Relaxed surfaces of Zn3Be2S5 (I-4m2)

Miller indices refer to the conventional cell with roughly a = 3.7 Å, c = 26.3 Å. A slab's termination, or an adsorbate's site, needn't be the most stable one. Unless it was free, the lattice is the bulk crystal's, which may come from another functional.

A (1 1 10) slab (12 Be, 30 S and 18 Zn atoms), relaxed in r2SCAN:
60
Lattice="5.1575 0 0 0 18.387 0 0 0 23.5796" pbc="T T F"
S 1.31 11.111 6.756
S 1.246 15.031 6.892
S 1.496 7.121 6.983
Zn 2.27 13.072 7.339
S 1.137 0.413 7.407
S 1.33 3.725 7.43
Zn 2.332 9.186 7.365
Be 2.367 5.441 7.74
Zn 2.258 16.881 7.652
Be 2.264 2.009 7.931
Zn 0.112 11.194 8.735
Zn 0.13 7.32 8.833
S 4.007 9.261 8.9
S 3.943 13.103 8.881
Zn 0.07 15.035 8.889
S 3.978 5.415 9.015
Be 0.051 3.675 9.1
Be 0.008 0.248 9.165
S 3.884 1.961 9.227
S 3.892 16.911 9.221
S 1.369 11.259 10.723
S 1.377 7.443 10.826
Zn 2.694 9.351 10.833
Zn 2.644 13.189 10.815
S 1.31 0.155 10.925
S 1.34 3.61 10.861
Zn 2.661 5.524 10.948
S 1.315 15.093 10.896
Be 2.606 16.809 10.947
Be 2.605 1.884 10.973
Be 0.027 0.073 12.632
Zn 0.082 11.358 12.632
Be 0.026 14.999 12.606
S 3.894 1.789 12.684
Zn 0.115 7.531 12.746
S 3.919 13.273 12.719
S 3.888 16.727 12.655
Zn 0.065 3.693 12.764
S 3.955 9.439 12.754
S 3.947 5.623 12.856
S 1.306 14.921 14.353
Be 2.587 16.635 14.415
S 1.313 18.358 14.358
Be 2.63 13.207 14.479
S 1.399 11.467 14.564
Zn 2.649 1.848 14.69
S 1.364 3.779 14.698
S 1.428 7.622 14.679
Zn 2.709 9.563 14.747
Zn 2.691 5.689 14.845
Be 4.843 14.874 15.648
Be 4.945 11.442 15.84
Zn 4.837 0.002 15.928
S 3.909 13.157 16.15
Zn 4.849 3.81 16.24
Zn 4.911 7.696 16.214
S 3.716 16.47 16.173
S 4.075 9.762 16.597
S 3.825 1.851 16.688
S 3.888 5.771 16.823

A (100) slab (12 Be, 30 S and 18 Zn atoms), relaxed in r2SCAN:
60
Lattice="3.6469 0 0 0 26.2171 0 0 0 23.0572" pbc="T T F"
S 1.823 11.663 6.649
S 1.823 1.485 6.756
S 1.823 21.858 6.86
S 1.823 17.506 6.979
S 1.823 6.436 7.079
Zn 0 0.324 7.322
Zn 0 10.526 7.264
Zn 0 16.299 7.389
Be 0 21.048 7.439
Be 0 5.587 7.56
Zn 1.823 13.009 8.517
Zn 1.823 23.323 8.642
Zn 1.823 2.696 8.716
S 0 14.442 8.673
S 0 24.758 8.728
Be 1.823 7.646 8.789
S 0 8.81 8.753
Be 1.823 18.479 8.826
S 0 19.644 8.937
S 0 4.108 8.959
S 1.823 11.682 10.486
S 1.823 1.296 10.608
S 1.823 6.514 10.645
Zn 0 10.261 10.589
Zn 0 15.79 10.607
S 1.823 17.244 10.586
S 1.823 22.011 10.617
Be 0 5.318 10.716
Be 0 20.848 10.684
Zn 0 26.088 10.669
Be 1.823 18.427 12.341
Be 1.823 7.74 12.373
S 0 8.902 12.44
Zn 1.823 12.979 12.388
S 0 14.405 12.45
S 0 19.623 12.412
Zn 1.823 2.682 12.451
S 0 4.136 12.471
Zn 1.823 23.369 12.468
S 0 24.79 12.572
S 1.823 6.536 14.121
S 1.823 17.216 14.098
Be 0 5.37 14.232
S 1.823 11.649 14.329
Zn 0 15.804 14.341
Be 0 20.754 14.268
S 1.823 21.918 14.304
S 1.823 1.333 14.385
Zn 0 10.214 14.415
Zn 0 26.118 14.54
Be 1.823 18.695 15.498
Be 1.823 7.94 15.619
Zn 1.823 3.191 15.668
Zn 1.823 13.432 15.735
Zn 1.823 23.634 15.793
S 0 19.545 15.978
S 0 4.397 16.078
S 0 8.749 16.197
S 0 14.593 16.301
S 0 24.771 16.408

A (101) slab (6 Be, 15 S and 9 Zn atoms), relaxed in r2SCAN with the first 10 atoms held:
30
Lattice="3.6469 0 0 -1.8234 13.2348 0 0 0 24.1906" pbc="T T F"
Zn 1.823 12.732 10.582
S 1.823 0.898 10.777
Be 0 4.84 11.325
S 1.823 5.989 11.485
Zn 0 9.68 11.999
S 1.823 11.08 12.193
Zn 1.823 2.047 12.778
S 0 3.457 12.974
Be 1.823 6.888 13.451
S 0 8.019 13.608
S 1.823 1.616 6.921
Zn 0 0.429 7.307
S 1.823 6.443 7.919
Be 0 5.528 8.262
S 1.823 11.635 8.365
Zn 0 10.376 8.768
Zn 1.823 2.505 9.092
S 0 3.869 9.426
Be 1.823 7.332 9.831
S 0 8.512 9.94
S 1.823 0.333 14.368
Zn 1.823 12.099 14.425
Be 0 4.355 14.963
S 1.823 5.487 14.999
Zn 0 9.231 15.811
Zn 1.823 1.918 15.984
S 1.823 10.57 16.032
S 0 3.046 16.573
Be 1.823 6.75 16.654
S 0 7.431 17.304

A (118) slab (24 Be, 60 S and 36 Zn atoms), relaxed in r2SCAN with the first 46 atoms held:
120
Lattice="10.315 0 0 2.5787 16.6803 0 0 0 26.0993" pbc="T T F"
S 6.447 15.4 10.884
S 11.604 15.4 10.884
Zn 2.579 13.491 11.023
Zn 7.736 13.491 11.023
S 6.447 11.582 11.162
S 11.604 11.582 11.162
Zn 2.579 9.674 11.301
Zn 7.736 9.674 11.301
S 1.289 7.758 11.434
S 6.447 7.758 11.434
Be 2.579 6.063 11.741
Be 7.736 6.063 11.741
S 1.289 4.353 12.036
S 6.447 4.353 12.036
Be 2.579 2.644 12.332
Be 7.736 2.644 12.332
S 1.289 0.949 12.639
S 6.447 0.949 12.639
Zn 5.157 15.713 12.772
Zn 10.315 15.713 12.772
S 3.868 13.805 12.911
S 9.026 13.805 12.911
Zn 5.157 11.896 13.05
Zn 10.315 11.896 13.05
S 3.868 9.988 13.188
S 9.026 9.988 13.188
Zn 5.157 8.079 13.327
Zn 10.315 8.079 13.327
S 3.868 6.163 13.46
S 9.026 6.163 13.46
Be 5.157 4.468 13.767
Be 10.315 4.468 13.767
S 3.868 2.759 14.063
S 9.026 2.759 14.063
Be 5.157 1.049 14.359
Be 10.315 1.049 14.359
S 6.447 16.035 14.666
S 11.604 16.035 14.666
Zn 2.579 14.119 14.799
Zn 7.736 14.119 14.799
S 6.447 12.21 14.937
S 11.604 12.21 14.937
Zn 2.579 10.302 15.076
Zn 7.736 10.302 15.076
S 6.447 8.393 15.215
S 11.604 8.393 15.215
S 5.962 14.877 6.815
S 11.801 14.73 6.85
Zn 3.665 15.202 7.012
S 11.649 10.775 7.386
S 6.511 10.872 7.351
Zn 7.147 13.039 7.568
Zn 2.235 12.767 7.67
S 1.271 7.438 8.045
S 6.442 7.483 8.039
Be 2.267 9.188 8.226
Be 7.43 9.257 8.196
S 1.097 4.144 8.502
S 6.264 4.165 8.511
S 6.417 0.363 8.608
S 1.234 0.39 8.69
Be 2.21 5.809 8.772
Be 7.369 5.836 8.764
Zn 10.459 15.271 8.79
Zn 7.396 2.31 9.043
S 8.992 13.324 8.988
Zn 5.32 15.298 8.984
Zn 2.291 2.352 9.052
Zn 5.188 11.263 9.202
Zn 10.266 11.354 9.189
S 3.929 13.219 9.172
S 3.914 9.334 9.437
S 9.066 9.368 9.432
Be 5.155 7.615 9.7
Be 10.306 7.626 9.705
S 3.85 5.911 10.035
S 9.008 5.925 10.033
Be 5.143 4.202 10.283
Be 10.291 4.207 10.286
Zn 5.297 0.555 10.615
S 3.898 2.484 10.622
S 9.028 2.517 10.615
Zn 10.344 0.584 10.689
Zn 2.611 6.53 15.411
S 1.295 4.598 15.484
S 6.473 4.627 15.479
Zn 7.873 6.556 15.483
Be 2.558 2.903 15.814
Be 7.719 2.912 15.815
S 1.273 1.196 16.065
S 6.426 1.193 16.065
Be 5.155 16.173 16.398
Be 10.306 16.171 16.395
S 9.066 14.427 16.667
S 3.914 14.455 16.663
S 3.929 10.569 16.929
Zn 10.266 12.441 16.91
Zn 5.186 12.525 16.897
Zn 9.977 4.82 17.05
Zn 4.867 4.741 17.055
Zn 5.323 8.479 17.117
S 8.991 10.472 17.112
Be 4.792 1.269 17.338
Be 9.944 1.309 17.325
Zn 10.459 8.527 17.307
S 3.813 6.71 17.413
S 8.992 6.76 17.491
S 3.681 2.942 17.601
S 8.838 2.973 17.586
Be 7.43 14.532 17.904
Be 2.265 14.606 17.873
S 6.441 16.307 18.061
S 11.586 16.357 18.052
Zn 2.234 11.026 18.428
Zn 7.145 10.75 18.53
S 6.511 12.918 18.747
S 11.649 13.018 18.713
Zn 3.666 8.59 19.084
S 1.487 9.063 19.247
S 5.963 8.911 19.285
